Relaxed point defects in Ge3SiO8 (P3221)

Each is one defect in a periodic cell, named by the atoms that it adds and removes. Nearby atoms may have rearranged, and its site needn't be the most stable one. Unless it was free, the lattice is the bulk crystal's, which may come from another functional.

One interstitial Li atom (Ge36LiO96Si12, charge +1), relaxed in r2SCAN:
145
Lattice="-9.9436 0 -5.6003 4.9718 8.6114 -5.6003 4.9718 -8.6114 -11.2007" pbc="T T T"
O 1.674 -0.491 -20.043
O -1.254 1.224 -19.18
Si -2.197 0.007 -18.672
Ge 2.649 0.016 -18.692
O -1.267 -1.223 -18.172
O 3.771 -1.185 -17.995
O 6.736 0.513 -17.424
O -0.764 -3.897 -17.347
O 1.669 0.482 -17.315
Si -3.864 -6.731 -16.794
Ge -1.361 -2.335 -16.809
Li 5.008 -0.194 -16.84
Si 1.099 1.913 -16.795
Ge 3.551 -2.421 -16.716
O -0.42 1.717 -16.28
O 4.589 1.658 -16.346
O -3.001 -2.61 -16.248
O 1.908 -2.522 -16.176
O -3.038 -6.133 -15.523
O -0.439 -1.669 -15.462
O 4.56 -1.591 -15.489
O 1.971 2.486 -15.546
O -2.996 2.622 -15.487
Ge -1.368 -6.272 -15.02
Ge 3.62 2.347 -15.002
Si 1.076 -1.857 -14.934
Ge -1.354 2.351 -14.926
Ge 6.163 -1.994 -14.808
Ge -3.818 -1.929 -14.841
O -0.807 -4.679 -14.534
O 1.715 -0.45 -14.455
O 4.21 -4.691 -14.389
O -0.758 3.911 -14.382
O -3.117 -0.406 -14.342
O 6.811 -0.433 -14.342
O 1.173 -2.853 -13.657
O -3.782 5.707 -13.661
O -1.216 -7.329 -13.604
O -1.249 1.228 -13.577
O 3.802 1.256 -13.637
O -3.629 -3.002 -13.451
O 6.274 -3.06 -13.432
Ge 0.195 -4.213 -13.167
Si -2.19 0.009 -13.069
Ge 2.708 0 -13.065
Ge 5.179 -4.357 -12.953
Ge 0.233 4.284 -12.974
Ge -4.707 -4.289 -12.94
O 1.349 -5.465 -12.694
O -3.658 3.036 -12.676
O 6.285 3.042 -12.671
O -1.254 -1.215 -12.555
O -3.754 -5.678 -12.454
O 6.166 -5.71 -12.46
O 3.759 -1.313 -12.544
O 1.205 2.914 -12.474
O -3.125 0.423 -11.803
O 6.811 0.428 -11.814
O -0.774 -3.89 -11.738
O 1.696 0.477 -11.715
O 4.207 4.719 -11.747
O -5.756 -3.906 -11.579
O 4.161 -3.931 -11.584
O -0.79 4.688 -11.593
Ge 1.252 -6.478 -11.282
Ge -3.825 1.946 -11.298
Ge 6.124 1.953 -11.291
Ge -1.36 -2.317 -11.185
Si 1.099 1.9 -11.205
Ge -6.352 -2.32 -11.097
Ge 3.596 -2.332 -11.108
Ge -1.381 6.27 -11.112
O -5.487 1.657 -10.806
O 4.46 1.658 -10.81
O 4.549 -6.914 -10.679
O -0.429 1.689 -10.703
O -3.002 -2.609 -10.638
O 1.928 -2.483 -10.601
O 1.975 6.004 -10.638
O -3.05 6.098 -10.605
O 2.058 -5.875 -9.866
O 1.926 2.496 -9.937
O -3 2.614 -9.892
O -0.429 -1.687 -9.835
O -5.406 6.897 -9.838
O -5.489 -1.64 -9.718
O 4.463 -1.644 -9.736
O -0.532 6.947 -9.713
Ge -6.346 2.334 -9.424
Ge -1.355 2.326 -9.351
Ge 3.594 2.334 -9.427
Ge 3.691 -6.235 -9.301
Si 1.1 -1.883 -9.331
Si -3.879 6.685 -9.341
Ge -3.827 -1.937 -9.231
Ge 1.14 6.666 -9.244
O -0.771 -4.683 -8.935
O -5.774 3.927 -8.935
O 4.168 3.925 -8.943
O 4.271 -4.677 -8.761
O 1.693 -0.463 -8.825
O -0.758 3.893 -8.81
O -3.124 -0.415 -8.728
O 1.209 -2.901 -8.065
O -3.766 5.694 -8.056
O -1.255 1.228 -7.978
O -6.181 1.295 -8.01
O 3.768 1.294 -8.017
O -3.656 -3.032 -7.857
O 1.267 5.607 -7.833
Ge -4.753 4.328 -7.555
Ge 5.205 4.326 -7.574
Ge 0.241 -4.26 -7.544
Ge -7.235 -0.003 -7.467
Si -2.188 0.004 -7.465
Ge 2.708 0.005 -7.465
Ge 0.231 4.253 -7.408
O -3.663 3.04 -7.068
O -1.253 -1.217 -6.951
O -6.174 -1.289 -6.91
O 3.766 -1.286 -6.912
O 1.208 2.914 -6.864
O 3.672 7.437 -6.91
O -3.118 0.424 -6.194
O 4.205 4.709 -6.17
O -8.249 0.462 -6.102
O 1.691 0.475 -6.106
O -0.842 4.641 -6.042
Ge -3.818 1.946 -5.695
Ge -1.349 -2.329 -5.593
Si 1.103 1.895 -5.596
Ge 3.631 6.26 -5.602
O -5.476 1.648 -5.187
O -0.428 1.704 -5.088
O 1.922 -2.487 -4.995
O 1.981 5.991 -5.047
O 1.929 2.501 -4.331
O -2.999 2.627 -4.289
O -0.439 -1.688 -4.23
Si 1.093 -1.889 -3.729
Ge -1.353 2.355 -3.746
O 1.681 -0.466 -3.216
O -3.17 -0.413 -3.1
O -1.289 1.257 -2.364
Si -2.217 0.032 -1.864

One interstitial C atom (CGe18O48Si6, charge +2), loosely relaxed in r2SCAN:
73
Lattice="9.9436 0 0 4.9718 8.6114 0 0 0 11.2007" pbc="T T T"
Si 10.981 1.999 0.009
Ge 13.55 6.297 0.001
Ge 8.473 6.284 0.074
O 4.39 1.754 0.285
O 11.864 6.038 0.437
O 9.498 1.652 0.51
O 6.816 6.136 0.619
O 6.832 2.611 1.299
O 1.862 2.663 1.422
O 4.457 6.917 1.412
O 9.367 6.826 1.505
Ge 8.454 2.221 1.816
Ge 3.692 2.36 1.758
Ge 11.061 6.593 1.898
Si 5.993 6.724 1.891
O 9.271 3.716 2.309
O 4.075 3.944 2.378
O 6.589 8.167 2.381
O 11.667 8.083 2.552
Ge 10.936 3.645 2.826
O 3.836 1.221 3.073
O 11.386 5.303 3.106
O 8.602 1.133 3.172
O 6.121 5.73 3.176
Ge 7.72 8.585 3.638
Ge 5.167 4.369 3.724
Si 12.661 8.535 3.755
O 6.279 3.072 4.141
O 11.312 2.652 4.184
O 8.779 7.286 4.247
O 13.633 7.348 4.271
O 8.903 3.909 4.924
O 6.795 0.403 5.023
O 4.179 4.717 5.139
O 1.949 0.363 5.18
Ge 6.185 1.962 5.521
C 8.987 4.894 5.459
Si 1.236 1.791 5.57
Ge 13.51 6.282 5.663
Ge 8.455 6.85 5.906
O 4.527 1.716 6.025
O 9.658 1.567 6.085
O 11.817 6.101 6.151
O 6.87 6.304 6.337
O 1.994 2.551 6.779
O 7.118 2.628 6.856
O 4.453 6.96 7.03
O 9.463 7.358 7.206
Ge 8.738 2.262 7.432
Ge 3.639 2.422 7.371
Si 5.958 6.841 7.608
Ge 11.126 6.845 7.593
O 9.358 3.878 7.847
O 4.157 4.02 7.876
O 6.556 8.266 8.109
O 11.915 8.321 8.068
O 3.767 1.374 8.782
O 6.134 5.784 8.819
O 8.808 1.291 8.892
O 11.18 5.716 8.935
Ge 5.172 4.392 9.269
Ge 2.71 0.118 9.392
Si 7.844 0.069 9.372
Ge 10.134 4.375 9.362
O 6.273 3.076 9.662
O 8.701 7.416 9.948
O 13.723 7.438 9.874
O 11.131 3.087 10.038
O 6.869 0.475 10.615
O 4.198 4.717 10.7
O 8.99 4.717 10.66
O 1.811 0.657 10.814
Ge 6.088 1.984 11.017

One interstitial C atom (CGe18O48Si6, charge +4), loosely relaxed in r2SCAN:
73
Lattice="9.9436 0 0 4.9718 8.6114 0 0 0 11.2007" pbc="T T T"
Ge 8.427 6.275 0.197
O 9.499 2.309 0.29
O 4.314 1.326 0.445
C 8.722 3.322 0.367
O 11.805 5.988 0.478
O 6.737 6.136 0.51
O 7.668 3.29 1.066
O 1.912 2.513 1.272
O 4.424 6.892 1.408
O 9.355 6.634 1.603
Ge 3.571 2.215 1.785
Si 5.972 6.736 1.845
Ge 11.085 6.543 1.98
O 4.374 3.748 2.1
O 6.656 8.12 2.329
O 11.703 8.106 2.449
Ge 7.978 2.796 2.895
O 9.233 3.967 2.892
O 6.205 5.653 3.055
O 8.527 1.191 3.169
O 3.731 1.259 3.234
O 11.481 5.478 3.33
Ge 5.161 4.354 3.532
Ge 7.651 8.538 3.729
Si 12.658 8.483 3.698
O 6.443 3 3.938
Ge 10.445 4.344 4.161
O 8.736 7.249 4.229
O 13.677 7.344 4.219
O 11.368 2.92 4.563
O 6.755 0.329 4.965
O 4.281 4.624 5.005
O 1.681 0.368 5.11
Ge 6.182 1.862 5.511
O 9.398 4.777 5.498
Ge 3.677 6.21 5.571
Si 1.17 1.781 5.699
Ge 8.616 6.341 5.727
O 4.504 1.719 5.974
O 9.539 1.704 6.11
O 11.968 5.887 6.113
O 6.962 6.051 6.201
O 7 2.683 6.811
O 4.58 6.828 6.94
O 9.483 7.174 7.031
O 1.956 2.211 7.082
Ge 3.662 2.339 7.392
Si 6.11 6.655 7.437
Ge 11.144 6.76 7.408
Ge 8.612 2.34 7.453
O 12.004 8.225 7.821
O 4.064 3.952 7.886
O 6.721 8.094 7.936
O 9.134 3.921 8.071
O 6.207 5.68 8.746
O 3.903 1.198 8.899
O 8.642 1.326 8.89
O 11.169 5.794 8.925
Si 7.747 0.007 9.231
Ge 10.356 4.31 9.216
Ge 5.106 4.428 9.243
Ge 7.595 8.518 9.364
O 6.036 2.987 9.711
O 11.424 3.128 9.887
O 13.651 7.486 9.896
O 8.703 7.282 9.99
Ge 5.281 1.501 10.222
O 6.543 0.316 10.306
O 1.546 0.6 10.578
O 4.101 4.763 10.628
O 9.031 4.447 10.862
Si 1.214 2.087 11.099
Ge 13.469 6.319 11.199

One interstitial C atom (CGe18O48Si6), loosely relaxed in r2SCAN:
73
Lattice="9.9436 0 0 4.9718 8.6114 0 0 0 11.2007" pbc="T T T"
Ge 8.596 6.239 0.101
O 4.502 1.697 0.403
O 11.956 6.075 0.438
O 9.54 1.632 0.496
O 6.938 6.096 0.643
O 1.933 2.561 1.227
O 7.004 2.662 1.311
O 4.578 6.884 1.39
O 9.486 6.872 1.49
Ge 3.596 2.394 1.745
Ge 8.65 2.338 1.838
Si 6.105 6.694 1.907
Ge 11.187 6.677 1.897
O 4.145 3.989 2.242
O 9.373 3.873 2.281
O 6.683 8.121 2.406
O 11.827 8.213 2.437
O 8.692 1.263 3.232
O 3.742 1.355 3.156
O 11.496 5.525 3.203
O 6.189 5.667 3.172
Si 7.759 0.033 3.721
Ge 2.719 0.058 3.738
Ge 10.358 4.275 3.7
Ge 5.132 4.351 3.659
O 6.111 2.967 4.103
O 11.207 2.871 4.341
O 13.676 7.437 4.259
O 8.809 7.453 4.332
O 6.792 0.416 4.969
C 8.986 4.714 5.046
O 1.702 0.463 5.116
O 4.159 4.755 5.07
O 8.231 3.816 5.243
Ge 6.062 1.91 5.511
Si 1.103 1.878 5.623
Ge 13.517 6.323 5.61
Ge 8.559 6.479 5.791
O 4.396 1.624 5.994
O 9.53 1.628 6.143
O 11.839 6.083 6.121
O 6.859 6.315 6.215
O 1.91 2.503 6.894
O 6.856 2.412 7.008
O 4.462 6.926 7.007
O 9.432 7.156 7.175
Ge 3.579 2.319 7.394
Ge 8.555 2.285 7.457
Si 6.001 6.783 7.506
Ge 11.091 6.727 7.593
O 4.188 3.9 7.864
O 9.166 3.881 7.927
O 6.575 8.189 8.076
O 11.863 8.192 8.128
O 6.168 5.698 8.708
O 3.773 1.279 8.8
O 8.721 1.26 8.875
O 11.236 5.536 8.88
Ge 5.225 4.317 9.226
Si 7.814 0.02 9.39
Ge 10.142 4.246 9.357
Ge 7.692 8.606 9.371
O 6.328 3.049 9.733
O 11.119 2.894 9.893
O 8.754 7.315 9.915
O 13.765 7.435 9.877
O 6.859 0.435 10.641
O 4.244 4.705 10.639
O 9.113 4.659 10.729
O 1.76 0.488 10.753
Ge 6.169 1.973 11.122
Si 1.11 1.904 11.184
Ge 3.699 6.278 11.194

One interstitial C atom (CGe18O48Si6, charge -2), loosely relaxed in r2SCAN:
73
Lattice="9.9436 0 0 4.9718 8.6114 0 0 0 11.2007" pbc="T T T"
Ge 13.526 6.381 0.027
Ge 8.58 6.302 0.063
O 9.576 1.583 0.389
O 4.502 1.824 0.375
O 11.911 6.041 0.622
O 6.902 6.198 0.571
O 1.945 2.461 1.247
O 7.058 2.64 1.274
O 4.556 7.045 1.338
O 9.421 6.945 1.471
Ge 8.716 2.303 1.755
Ge 3.6 2.38 1.791
Si 6.077 6.797 1.848
Ge 11.049 6.61 2.065
O 9.529 3.777 2.181
O 4.022 4.016 2.294
O 6.719 8.173 2.405
O 11.739 8.161 2.525
O 3.852 1.249 3.106
O 8.739 1.181 3.106
O 6.102 5.757 3.082
O 11.164 5.517 3.426
Ge 5.126 4.411 3.625
Si 7.745 0.061 3.725
Ge 7.8 8.585 3.753
O 6.138 3.031 3.917
Ge 10.093 4.131 3.863
O 11.197 2.782 4.291
O 8.847 7.304 4.313
O 13.633 7.435 4.258
O 6.912 0.631 4.969
C 8.664 4.425 5.006
O 4.25 4.819 5.098
O 1.876 0.444 5.15
Ge 6.365 2.238 5.515
Si 1.217 1.852 5.629
Ge 13.543 6.361 5.646
O 8.053 3.404 5.701
Ge 8.517 6.147 5.664
O 4.592 1.956 5.835
O 9.71 1.523 6.246
O 11.901 6.033 6.168
O 6.821 6.294 6.202
O 2.065 2.542 6.845
O 4.485 7.024 7.017
O 9.369 6.986 7.059
O 6.778 2.174 7.263
Ge 3.757 2.41 7.293
Ge 8.56 2.388 7.32
Si 6.037 6.859 7.477
Ge 11.023 6.695 7.553
O 4.201 4.003 7.915
O 9.194 3.911 7.995
O 6.652 8.267 7.996
O 11.81 8.164 8.063
O 3.919 1.301 8.677
O 8.732 1.285 8.777
O 6.153 5.848 8.757
O 11.231 5.599 8.935
Ge 2.827 0.055 9.259
Si 7.768 0.097 9.271
Ge 5.206 4.47 9.276
Ge 10.165 4.278 9.394
O 6.35 3.257 9.811
O 11.191 2.962 9.932
O 8.807 7.351 9.86
O 13.641 7.488 9.876
O 6.787 0.526 10.513
O 1.854 0.519 10.649
O 4.194 4.828 10.673
O 9.117 4.709 10.756
Si 1.162 1.89 11.149
Ge 6.17 2.055 11.08

One interstitial C atom (CGe18O48Si6, charge -1, atomic moments summing to 0.6 μB), loosely relaxed in r2SCAN:
73
Lattice="9.9436 0 0 4.9718 8.6114 0 0 0 11.2007" pbc="T T T"
Ge 8.594 6.268 0.095
O 4.495 1.761 0.368
O 9.542 1.658 0.456
O 11.948 6.106 0.476
O 6.924 6.128 0.612
O 1.938 2.513 1.249
O 7.003 2.662 1.306
O 4.579 6.973 1.35
O 9.462 6.911 1.488
Ge 8.657 2.346 1.819
Ge 3.605 2.381 1.761
Ge 11.14 6.638 1.948
Si 6.096 6.737 1.877
O 9.373 3.864 2.293
O 4.125 3.984 2.263
O 6.723 8.135 2.401
O 11.796 8.185 2.445
O 3.818 1.299 3.128
O 6.153 5.708 3.136
O 8.696 1.229 3.178
O 11.397 5.494 3.262
Ge 2.794 0.009 3.743
Si 7.744 0.031 3.705
Ge 5.141 4.375 3.654
Ge 10.264 4.228 3.8
O 6.162 3.022 4.091
O 13.654 7.429 4.243
O 11.177 2.776 4.279
O 8.866 7.385 4.318
O 6.796 0.462 4.943
O 1.797 0.425 5.127
O 4.178 4.772 5.074
C 9.074 4.602 5.233
Ge 6.078 1.961 5.501
Si 1.133 1.826 5.603
O 8.345 3.605 5.622
Ge 13.52 6.337 5.615
Ge 8.592 6.355 5.755
O 4.383 1.7 5.919
O 11.862 6.077 6.145
O 9.616 1.483 6.195
O 6.875 6.308 6.185
O 1.933 2.531 6.85
O 4.49 6.958 6.984
O 6.775 2.333 7.069
O 9.42 7.147 7.136
Ge 8.552 2.451 7.257
Ge 3.599 2.356 7.355
Si 6.034 6.816 7.463
Ge 11.07 6.736 7.591
O 4.175 3.941 7.861
O 9.172 3.952 7.994
O 6.613 8.221 8.028
O 11.858 8.209 8.074
O 8.677 1.389 8.741
O 6.166 5.761 8.7
O 3.803 1.303 8.758
O 11.244 5.59 8.923
Ge 5.199 4.399 9.22
Ge 2.748 0.019 9.328
Si 7.819 0.144 9.283
Ge 10.168 4.273 9.39
O 6.318 3.167 9.759
O 13.751 7.558 9.849
O 11.172 2.934 9.917
O 8.765 7.337 9.902
O 6.851 0.518 10.552
O 4.205 4.821 10.609
O 1.77 0.5 10.708
O 9.156 4.688 10.78
Ge 6.167 2.031 11.092
Si 1.127 1.909 11.176
Ge 13.602 6.399 11.161

One interstitial C atom (CGe18O48Si6, charge +1, atomic moments summing to 0.8 μB), loosely relaxed in r2SCAN:
73
Lattice="9.9436 0 0 4.9718 8.6114 0 0 0 11.2007" pbc="T T T"
Ge 8.586 6.241 0.093
O 4.481 1.684 0.387
O 9.527 1.644 0.512
O 11.956 6.045 0.46
O 6.931 6.091 0.637
O 1.913 2.562 1.258
O 6.966 2.654 1.309
O 4.567 6.87 1.392
O 9.47 6.88 1.491
Ge 3.599 2.403 1.727
Ge 8.601 2.316 1.838
Si 6.097 6.685 1.899
Ge 11.175 6.726 1.87
O 4.141 3.992 2.243
O 9.292 3.883 2.313
O 6.663 8.125 2.389
O 11.828 8.238 2.442
O 3.739 1.374 3.152
O 11.455 5.581 3.221
O 6.201 5.666 3.172
O 8.679 1.287 3.261
Ge 10.433 4.232 3.587
Si 7.758 0.034 3.739
Ge 2.695 0.088 3.699
Ge 5.146 4.343 3.65
O 6.14 2.974 4.123
O 13.681 7.436 4.253
O 8.804 7.473 4.299
O 11.214 2.905 4.38
O 6.788 0.402 4.99
C 9.007 4.756 5.02
O 1.7 0.475 5.101
O 4.165 4.742 5.056
O 8.268 3.883 5.212
Ge 6.055 1.899 5.52
Ge 13.539 6.312 5.598
Si 1.1 1.874 5.652
Ge 8.533 6.605 5.788
O 4.398 1.599 6.016
O 9.509 1.671 6.123
O 11.863 6.065 6.113
O 6.878 6.277 6.215
O 1.909 2.487 6.915
O 6.885 2.483 6.969
O 4.488 6.922 6.99
O 9.462 7.072 7.179
Ge 3.583 2.318 7.41
Ge 8.556 2.276 7.488
Si 6.012 6.769 7.519
Ge 11.144 6.694 7.597
O 4.191 3.903 7.857
O 9.184 3.871 7.932
O 6.613 8.174 8.056
O 11.856 8.192 8.123
O 6.175 5.687 8.715
O 3.777 1.277 8.812
O 8.725 1.234 8.883
O 11.262 5.525 8.898
Ge 5.225 4.306 9.227
Ge 2.716 0.002 9.386
Ge 10.151 4.246 9.369
Si 12.778 8.61 9.398
O 6.324 3.025 9.715
O 11.12 2.891 9.909
O 8.752 7.319 9.913
O 13.748 7.405 9.872
O 4.247 4.681 10.645
O 6.857 0.418 10.652
O 9.126 4.661 10.743
O 1.742 0.486 10.761
Ge 6.15 1.958 11.107
Si 1.1 1.905 11.198
Ge 3.697 6.253 11.196

One interstitial C atom (CGe18O48Si6, charge +3, atomic moments summing to 0.8 μB), loosely relaxed in r2SCAN:
73
Lattice="9.9436 0 0 4.9718 8.6114 0 0 0 11.2007" pbc="T T T"
Ge 13.5 6.349 0.027
O 9.576 2.355 0.149
C 8.762 3.364 0.115
Ge 8.501 6.268 0.178
O 4.337 1.357 0.484
O 7.635 3.342 0.543
O 11.843 6.034 0.516
O 6.816 6.114 0.551
O 1.942 2.549 1.272
O 4.488 6.903 1.413
O 9.385 6.721 1.587
Ge 3.587 2.246 1.827
Si 6.021 6.696 1.88
Ge 11.095 6.563 2.017
O 4.382 3.77 2.177
O 6.694 8.087 2.359
O 11.718 8.105 2.541
Ge 7.771 2.652 2.684
O 9.082 3.85 2.691
O 6.184 5.634 3.113
O 8.569 1.192 3.304
O 3.726 1.271 3.267
O 11.369 5.401 3.309
Ge 5.181 4.307 3.644
Ge 7.671 8.532 3.757
Si 12.68 8.502 3.787
Ge 10.255 4.217 3.973
O 6.356 3.003 4.165
O 8.769 7.256 4.261
O 13.677 7.317 4.254
O 11.243 2.863 4.474
O 6.767 0.322 5.06
O 1.686 0.354 5.128
O 4.221 4.614 5.066
O 9.283 4.685 5.367
Ge 6.18 1.867 5.6
Ge 3.647 6.2 5.608
Si 1.129 1.774 5.665
Ge 8.609 6.272 5.708
O 4.515 1.639 6.1
O 9.526 1.633 6.145
O 11.933 5.923 6.127
O 6.941 6.067 6.195
O 7.012 2.675 6.912
O 1.923 2.268 7.024
O 4.563 6.834 6.967
O 9.449 7.058 7.06
Ge 3.611 2.345 7.418
Si 6.102 6.67 7.437
Ge 11.138 6.791 7.429
Ge 8.647 2.35 7.477
O 3.982 3.978 7.903
O 11.957 8.273 7.867
O 9.269 3.912 8.043
O 6.701 8.106 7.954
O 6.2 5.678 8.735
O 3.884 1.218 8.929
O 8.66 1.333 8.912
O 11.264 5.828 8.934
Ge 10.469 4.333 9.213
Ge 5.072 4.447 9.226
Si 7.744 0.038 9.26
Ge 7.594 8.532 9.372
O 5.976 2.977 9.621
O 11.56 3.135 9.849
O 13.65 7.512 9.916
O 8.712 7.307 9.979
Ge 5.272 1.52 10.249
O 6.552 0.356 10.347
O 1.576 0.613 10.606
O 4.128 4.792 10.649
O 9.256 4.568 10.756
Si 1.276 2.126 11.079

One interstitial Na atom (Ge18NaO48Si6, charge +1), relaxed in r2SCAN:
73
Lattice="9.9436 0 0 4.9718 8.6114 0 0 0 11.2007" pbc="T T T"
Ge 8.582 6.314 0.078
O 4.546 1.584 0.408
O 9.505 1.641 0.515
O 6.932 6.07 0.601
O 11.927 6.32 0.569
Na 11.321 4.291 1.067
O 1.983 2.225 1.229
O 7.001 2.691 1.303
O 4.585 7 1.311
O 9.386 7.089 1.456
Ge 3.657 2.186 1.789
Si 6.085 6.7 1.846
Ge 8.622 2.338 1.876
Ge 11.045 6.931 1.989
O 4.038 3.849 2.249
O 9.363 3.87 2.355
O 6.696 8.099 2.377
O 11.709 8.42 2.562
O 6.091 5.655 3.087
O 3.822 1.203 3.224
O 11.242 5.607 3.168
O 8.722 1.292 3.279
Ge 5.095 4.315 3.601
Si 7.754 0.105 3.812
Ge 7.655 8.587 3.764
Ge 10.185 4.355 3.856
O 6.18 3.02 4.088
O 13.605 7.418 4.206
O 8.697 7.293 4.33
O 11.214 3.033 4.367
O 4.114 4.718 5.004
O 1.635 0.531 5.056
O 6.87 0.503 5.111
O 9.102 4.69 5.189
Ge 6.068 2.005 5.528
Si 11.032 1.962 5.59
Ge 13.503 6.291 5.556
Ge 8.502 6.256 5.738
O 4.417 1.673 6.023
O 9.48 1.811 6.04
O 11.836 6.058 6.074
O 6.829 6.044 6.194
O 1.877 2.493 6.911
O 6.899 2.735 6.9
O 4.477 6.92 6.915
O 9.381 6.925 7.11
Ge 3.552 2.349 7.403
Ge 8.548 2.408 7.402
Si 5.996 6.698 7.434
Ge 11.07 6.671 7.542
O 4.108 3.94 7.893
O 6.661 8.115 7.862
O 9.12 3.948 8.047
O 11.731 8.205 8.065
O 8.671 1.27 8.734
O 3.719 1.288 8.8
O 6.07 5.746 8.75
O 11.305 5.526 8.872
Ge 7.662 8.546 9.235
Si 7.747 0.054 9.269
Ge 5.108 4.38 9.274
Ge 10.192 4.268 9.389
O 6.237 3.124 9.76
O 8.729 7.278 9.821
O 13.695 7.464 9.756
O 11.152 2.936 10.044
O 1.595 0.339 10.561
O 6.885 0.489 10.576
O 4.08 4.792 10.659
O 9.361 4.773 10.883
Ge 6.179 1.994 11.104
Si 1.076 1.734 11.153
Ge 13.585 6.428 11.158

One interstitial H atom (Ge18HO48Si6, charge +1), loosely relaxed in r2SCAN:
73
Lattice="9.9436 0 0 4.9718 8.6114 0 0 0 11.2007" pbc="T T T"
Ge 3.612 6.24 0.004
Ge 8.529 6.244 0.038
O 4.454 1.664 0.377
O 9.496 1.804 0.522
O 11.903 5.959 0.543
O 6.872 6.068 0.575
O 1.921 2.553 1.254
O 6.916 2.65 1.331
O 4.524 6.883 1.36
O 9.405 6.853 1.447
Ge 3.593 2.359 1.749
Si 6.058 6.681 1.845
Ge 8.55 2.351 1.896
Ge 11.075 6.641 1.936
O 4.174 3.931 2.269
O 6.667 8.116 2.311
O 11.755 8.16 2.468
O 9.075 3.911 2.561
O 3.757 1.289 3.147
O 6.174 5.696 3.139
O 8.673 1.194 3.209
O 11.23 5.57 3.353
Ge 5.205 4.325 3.643
Ge 7.684 8.592 3.653
Si 12.708 8.582 3.72
Ge 10.225 4.236 3.831
O 6.303 3.043 4.145
O 8.746 7.279 4.213
O 13.659 7.369 4.223
O 11.153 2.881 4.377
O 6.815 0.398 4.996
O 1.739 0.412 5.06
O 4.206 4.694 5.05
O 9.295 4.788 5.373
Ge 6.133 1.929 5.502
Si 1.133 1.806 5.61
Ge 3.634 6.265 5.587
Ge 8.558 6.459 5.735
O 4.478 1.634 6.008
O 9.535 1.611 6.084
O 11.921 6.034 6.148
O 6.93 6.131 6.233
H 9.476 4.362 6.296
O 1.939 2.426 6.873
O 6.996 2.594 6.897
O 4.547 6.915 6.945
O 9.471 7.068 7.092
Ge 3.615 2.325 7.384
Ge 8.616 2.231 7.45
Si 6.058 6.727 7.494
Ge 11.152 6.762 7.553
O 9.344 3.849 7.777
O 4.181 3.922 7.848
O 6.647 8.152 7.99
O 11.854 8.269 8.079
O 6.164 5.694 8.741
O 3.77 1.297 8.801
O 8.74 1.257 8.895
O 11.238 5.632 8.902
Ge 5.192 4.322 9.24
Ge 10.175 4.307 9.324
Ge 2.679 0.036 9.355
Si 7.788 0.022 9.388
O 6.288 3.03 9.713
O 11.121 2.957 9.897
O 8.71 7.355 9.892
O 13.663 7.378 9.861
O 6.852 0.441 10.644
O 4.183 4.679 10.638
O 9.051 4.671 10.63
O 1.649 0.529 10.692
Ge 6.121 1.966 11.111
Si 11.019 1.963 11.191

One interstitial H atom (Ge18HO48Si6, charge -1), relaxed in r2SCAN:
73
Lattice="9.9436 0 0 4.9718 8.6114 0 0 0 11.2007" pbc="T T T"
Ge 3.647 6.319 0.03
Ge 8.762 6.562 0.125
H 9.527 7.898 0.125
O 4.49 1.727 0.387
O 9.552 1.663 0.476
O 11.948 6.076 0.587
O 7.05 6.279 0.609
O 1.944 2.518 1.212
O 7.006 2.598 1.315
O 4.617 6.934 1.356
Ge 3.598 2.382 1.757
Si 6.162 6.755 1.848
Ge 8.654 2.287 1.855
O 9.388 6.405 1.909
Ge 11.102 6.557 2.069
O 4.217 3.956 2.234
O 6.656 8.196 2.424
O 9.254 3.799 2.456
O 11.71 8.156 2.51
O 6.222 5.715 3.116
O 8.698 1.147 3.192
O 3.75 1.356 3.181
O 11.492 5.432 3.396
Ge 5.249 4.351 3.609
Si 12.694 8.588 3.725
Ge 2.706 0.062 3.763
Ge 10.225 4.283 3.827
O 6.305 3.036 4.116
O 13.621 7.348 4.202
O 11.15 2.901 4.384
O 8.783 7.456 4.361
O 6.843 0.44 5.015
O 4.246 4.678 5.023
O 1.664 0.48 5.12
O 9.155 4.746 5.159
Ge 6.134 1.964 5.51
Ge 13.517 6.215 5.536
Si 11.025 1.897 5.644
Ge 8.577 6.321 5.683
O 4.469 1.672 5.989
O 9.49 1.743 6.137
O 11.887 5.961 6.127
O 6.906 6.143 6.182
O 1.924 2.477 6.905
O 6.939 2.648 6.921
O 4.482 6.896 6.869
O 9.475 7.023 7.023
Ge 3.59 2.276 7.4
Si 6.001 6.737 7.402
Ge 8.585 2.402 7.497
Ge 11.111 6.677 7.542
O 4.131 3.865 7.906
O 6.478 8.21 7.884
O 11.825 8.197 8.048
O 9.151 3.964 8.058
O 3.765 1.153 8.736
O 6.055 5.717 8.657
O 8.681 1.26 8.831
O 11.293 5.587 8.905
Ge 5.166 4.352 9.246
Ge 7.601 8.486 9.225
Si 7.763 0.021 9.325
Ge 10.145 4.371 9.474
O 8.353 6.962 9.533
O 6.292 3.088 9.734
O 11.109 2.954 9.897
O 13.674 7.426 9.859
O 1.738 0.503 10.624
O 6.812 0.455 10.57
O 4.199 4.744 10.663
O 9.278 4.872 10.888
Si 1.125 1.907 11.136
Ge 6.156 1.986 11.105
